Relaxed surfaces of Nd2MgNi2 (P4/mbm)

Miller indices refer to the conventional cell with roughly a = 7.5 Å, c = 3.8 Å. A slab's termination, or an adsorbate's site, needn't be the most stable one. Unless it was free, the lattice is the bulk crystal's, which may come from another functional.

A (201) slab with CO2H added as an adsorbate (1 C, 1 H, 8 Mg, 16 Nd, 16 Ni and 2 O atoms), relaxed in r2SCAN with the first 20 atoms held:
44
Lattice="7.5057 0 0 0 10.7518 0 0 0 24.8302" pbc="T T F"
Nd 5.032 4.744 6.736
Nd 6.227 10.12 6.736
Ni 6.418 2.216 6.88
Ni 4.841 7.592 6.88
Mg 3.788 1.59 7.269
Mg 7.471 6.966 7.269
Nd 1.214 3.847 7.563
Nd 2.539 9.223 7.563
Ni 0.795 0.899 7.838
Ni 2.958 6.275 7.838
Ni 6.599 4.867 9.06
Ni 4.659 10.243 9.06
Nd 6.188 1.972 9.506
Nd 5.07 7.348 9.506
Mg 3.714 4.237 9.69
Mg 0.039 9.613 9.69
Nd 2.388 1.172 10.241
Nd 1.365 6.548 10.241
Ni 0.899 3.675 10.362
Ni 2.854 9.051 10.362
Nd 6.199 4.747 12.013
Ni 6.672 7.575 12.032
Nd 5.067 10.12 12.018
Ni 4.629 2.156 12.146
Nd 2.528 3.885 12.68
Nd 1.288 9.314 12.741
Mg 3.748 7.024 12.875
Mg 7.467 1.697 12.987
Ni 2.676 1.011 13.418
Ni 1.001 6.26 13.448
Ni 4.814 4.829 14.336
Ni 6.405 10.268 14.384
Nd 6.501 7.42 14.843
Ni 1.84 7.97 14.935
Nd 4.633 1.922 15.047
Ni 1.671 2.763 15.021
Mg 3.892 9.429 15.006
Mg 7.215 4.205 15.076
Nd 2.823 5.603 15.819
Nd 1.089 0.269 15.892
C 2.41 2.653 16.676
O 3.091 1.62 17.071
O 2.534 3.736 17.61
H 3.132 3.426 18.311

A (201) slab with CO2H added as an adsorbate (1 C, 1 H, 8 Mg, 16 Nd, 16 Ni and 2 O atoms), relaxed in r2SCAN with the first 20 atoms held:
44
Lattice="7.5057 0 0 0 10.7518 0 0 0 24.8302" pbc="T T F"
Nd 5.032 4.744 6.736
Nd 6.227 10.12 6.736
Ni 6.418 2.216 6.88
Ni 4.841 7.592 6.88
Mg 3.788 1.59 7.269
Mg 7.471 6.966 7.269
Nd 1.214 3.847 7.563
Nd 2.539 9.223 7.563
Ni 0.795 0.899 7.838
Ni 2.958 6.275 7.838
Ni 6.599 4.867 9.06
Ni 4.659 10.243 9.06
Nd 6.188 1.972 9.506
Nd 5.07 7.348 9.506
Mg 3.714 4.237 9.69
Mg 0.039 9.613 9.69
Nd 2.388 1.172 10.241
Nd 1.365 6.548 10.241
Ni 0.899 3.675 10.362
Ni 2.854 9.051 10.362
Nd 6.173 4.746 11.954
Ni 6.699 7.551 12.045
Nd 5.084 10.098 12
Ni 4.606 2.14 12.138
Nd 2.487 3.922 12.696
Nd 1.29 9.343 12.755
Mg 7.453 1.688 12.944
Mg 3.745 7.039 12.911
Ni 2.723 0.99 13.363
Ni 1.017 6.324 13.389
Ni 4.938 4.946 14.312
Ni 6.259 10.384 14.432
Nd 6.502 7.479 14.849
Ni 1.879 7.905 14.923
Nd 4.684 2.142 15.033
Ni 1.717 2.481 14.979
Mg 7.424 4.269 14.957
Mg 3.827 9.55 15.068
Nd 0.87 0.158 15.914
Nd 2.975 5.476 15.887
C 2.37 2.635 16.661
O 3.423 3.294 17.037
O 1.773 1.923 17.744
H 2.353 2.031 18.515

A (201) slab with CO2H added as an adsorbate (1 C, 1 H, 8 Mg, 16 Nd, 16 Ni and 2 O atoms), relaxed in r2SCAN with the first 20 atoms held:
44
Lattice="7.5057 0 0 0 10.7518 0 0 0 24.8302" pbc="T T F"
Nd 5.032 4.744 6.736
Nd 6.227 10.12 6.736
Ni 6.418 2.216 6.88
Ni 4.841 7.592 6.88
Mg 3.788 1.59 7.269
Mg 7.471 6.966 7.269
Nd 1.214 3.847 7.563
Nd 2.539 9.223 7.563
Ni 0.795 0.899 7.838
Ni 2.958 6.275 7.838
Ni 6.599 4.867 9.06
Ni 4.659 10.243 9.06
Nd 6.188 1.972 9.506
Nd 5.07 7.348 9.506
Mg 3.714 4.237 9.69
Mg 0.039 9.613 9.69
Nd 2.388 1.172 10.241
Nd 1.365 6.548 10.241
Ni 0.899 3.675 10.362
Ni 2.854 9.051 10.362
Ni 4.597 2.21 12.033
Nd 6.181 4.728 11.976
Nd 5.079 10.13 11.985
Ni 6.614 7.541 12.107
Nd 1.232 9.296 12.734
Nd 2.47 3.972 12.754
Mg 7.49 1.68 12.871
Mg 3.778 7.079 12.885
Ni 2.734 0.95 13.348
Ni 0.938 6.347 13.383
Ni 4.944 4.936 14.308
Ni 6.321 10.271 14.381
Nd 4.764 2.063 14.839
Ni 1.849 2.535 14.872
Ni 1.822 7.946 14.898
Mg 7.455 4.222 15.011
Mg 3.78 9.601 14.982
Nd 6.411 7.441 15.074
Nd 0.855 0.291 15.798
Nd 3.009 5.771 15.941
O 5.129 7.066 17.11
C 4.657 6.689 18.229
O 3.612 6.017 18.336
H 5.206 6.978 19.138

A (201) slab with CO2H added as an adsorbate (1 C, 1 H, 8 Mg, 16 Nd, 16 Ni and 2 O atoms), relaxed in r2SCAN with the first 20 atoms held:
44
Lattice="7.5057 0 0 0 10.7518 0 0 0 24.8302" pbc="T T F"
Nd 5.032 4.744 6.736
Nd 6.227 10.12 6.736
Ni 6.418 2.216 6.88
Ni 4.841 7.592 6.88
Mg 3.788 1.59 7.269
Mg 7.471 6.966 7.269
Nd 1.214 3.847 7.563
Nd 2.539 9.223 7.563
Ni 0.795 0.899 7.838
Ni 2.958 6.275 7.838
Ni 6.599 4.867 9.06
Ni 4.659 10.243 9.06
Nd 6.188 1.972 9.506
Nd 5.07 7.348 9.506
Mg 3.714 4.237 9.69
Mg 0.039 9.613 9.69
Nd 2.388 1.172 10.241
Nd 1.365 6.548 10.241
Ni 0.899 3.675 10.362
Ni 2.854 9.051 10.362
Nd 6.102 4.758 11.934
Ni 4.676 2.189 12.099
Ni 6.545 7.599 12.066
Nd 5.108 10.117 12.144
Mg 7.439 1.712 12.648
Mg 3.776 7.053 12.702
Nd 2.522 3.896 12.814
Nd 1.272 9.338 12.883
Ni 0.897 6.429 13.126
Ni 2.959 1.023 13.37
Ni 4.456 4.948 14.433
Mg 7.411 4.311 14.64
Ni 6.659 10.389 14.559
Nd 6.306 7.192 15.001
Nd 5.096 2.258 15.107
Mg 3.713 9.746 15.15
Ni 1.019 9.143 15.49
Nd 2.212 6.496 15.639
Nd 1.182 1.349 15.653
Ni 2.433 3.836 15.651
O 7.148 3.12 16.326
O 0.149 5.427 16.364
C 0.667 4.101 16.7
H 0.779 4.059 17.788

A (201) slab with CO2H added as an adsorbate (1 C, 1 H, 8 Mg, 16 Nd, 16 Ni and 2 O atoms), relaxed in r2SCAN with the first 20 atoms held:
44
Lattice="7.5057 0 0 0 10.7518 0 0 0 24.8302" pbc="T T F"
Nd 5.032 4.744 6.736
Nd 6.227 10.12 6.736
Ni 6.418 2.216 6.88
Ni 4.841 7.592 6.88
Mg 3.788 1.59 7.269
Mg 7.471 6.966 7.269
Nd 1.214 3.847 7.563
Nd 2.539 9.223 7.563
Ni 0.795 0.899 7.838
Ni 2.958 6.275 7.838
Ni 6.599 4.867 9.06
Ni 4.659 10.243 9.06
Nd 6.188 1.972 9.506
Nd 5.07 7.348 9.506
Mg 3.714 4.237 9.69
Mg 0.039 9.613 9.69
Nd 2.388 1.172 10.241
Nd 1.365 6.548 10.241
Ni 0.899 3.675 10.362
Ni 2.854 9.051 10.362
Nd 6.187 4.763 11.993
Ni 6.671 7.599 12.034
Nd 5.045 10.097 12
Ni 4.638 2.181 12.086
Nd 2.505 3.907 12.735
Nd 1.331 9.314 12.752
Mg 7.472 1.677 12.866
Mg 3.774 7.033 12.901
Ni 2.773 0.993 13.348
Ni 1.046 6.299 13.39
Ni 6.436 10.186 14.218
Ni 4.88 4.838 14.369
Nd 6.526 7.372 14.822
Ni 1.853 2.556 14.896
Ni 1.937 7.94 14.9
Nd 4.79 1.955 14.995
Mg 7.402 4.158 15.017
Mg 3.87 9.604 15.171
Nd 2.848 5.644 15.796
Nd 0.739 0.369 15.871
O 4.138 0.222 16.888
O 6.214 0.946 17.235
C 5.161 0.371 17.618
H 5.123 10.729 18.646

A (201) slab with CO2H added as an adsorbate (1 C, 1 H, 8 Mg, 16 Nd, 16 Ni and 2 O atoms), relaxed in r2SCAN with the first 20 atoms held:
44
Lattice="7.5057 0 0 0 10.7518 0 0 0 24.8302" pbc="T T F"
Nd 5.032 4.744 6.736
Nd 6.227 10.12 6.736
Ni 6.418 2.216 6.88
Ni 4.841 7.592 6.88
Mg 3.788 1.59 7.269
Mg 7.471 6.966 7.269
Nd 1.214 3.847 7.563
Nd 2.539 9.223 7.563
Ni 0.795 0.899 7.838
Ni 2.958 6.275 7.838
Ni 6.599 4.867 9.06
Ni 4.659 10.243 9.06
Nd 6.188 1.972 9.506
Nd 5.07 7.348 9.506
Mg 3.714 4.237 9.69
Mg 0.039 9.613 9.69
Nd 2.388 1.172 10.241
Nd 1.365 6.548 10.241
Ni 0.899 3.675 10.362
Ni 2.854 9.051 10.362
Nd 6.201 4.724 12.029
Ni 6.703 7.525 12.049
Nd 5.089 10.055 11.982
Ni 4.688 2.148 12.089
Nd 2.484 3.915 12.716
Nd 1.297 9.349 12.728
Mg 7.404 1.667 12.88
Mg 3.749 7.031 12.918
Ni 2.857 0.961 13.213
Ni 1.046 6.33 13.394
Ni 5.052 5.042 14.374
Ni 6.221 10.43 14.416
Ni 1.707 2.237 14.78
Nd 6.533 7.548 14.836
Ni 1.897 7.964 14.895
Nd 4.659 2.27 15.102
Mg 0.024 4.291 15.142
Mg 3.817 9.634 15.087
Nd 0.788 0.136 15.872
Nd 3.029 5.695 16.045
C 1.975 3.068 16.543
O 3.347 3.367 16.706
O 1.259 4.292 16.679
H 1.661 2.403 17.393

A (201) slab (8 Mg, 16 Nd and 16 Ni atoms), relaxed in r2SCAN with the first 20 atoms held:
40
Lattice="7.5057 0 0 0 10.7518 0 0 0 24.8302" pbc="T T F"
Nd 5.032 4.744 6.736
Nd 6.227 10.12 6.736
Ni 6.418 2.216 6.88
Ni 4.841 7.592 6.88
Mg 3.788 1.59 7.269
Mg 7.471 6.966 7.269
Nd 1.214 3.847 7.563
Nd 2.539 9.223 7.563
Ni 0.795 0.899 7.838
Ni 2.958 6.275 7.838
Ni 6.599 4.867 9.06
Ni 4.659 10.243 9.06
Nd 6.188 1.972 9.506
Nd 5.07 7.348 9.506
Mg 3.714 4.237 9.69
Mg 0.039 9.613 9.69
Nd 2.388 1.172 10.241
Nd 1.365 6.548 10.241
Ni 0.899 3.675 10.362
Ni 2.854 9.051 10.362
Nd 6.19 4.745 12.003
Nd 5.069 10.123 12
Ni 4.603 2.186 12.069
Ni 6.656 7.562 12.071
Nd 2.478 3.928 12.729
Nd 1.274 9.305 12.73
Mg 7.488 1.678 12.889
Mg 3.772 7.055 12.892
Ni 2.735 0.946 13.4
Ni 1.019 6.324 13.398
Ni 4.905 4.914 14.386
Ni 6.357 10.287 14.384
Nd 4.752 2.046 14.882
Ni 1.861 2.591 14.918
Nd 6.511 7.422 14.883
Ni 1.896 7.963 14.92
Mg 7.397 4.176 15.063
Mg 3.865 9.554 15.061
Nd 0.908 0.286 15.803
Nd 2.845 5.655 15.804
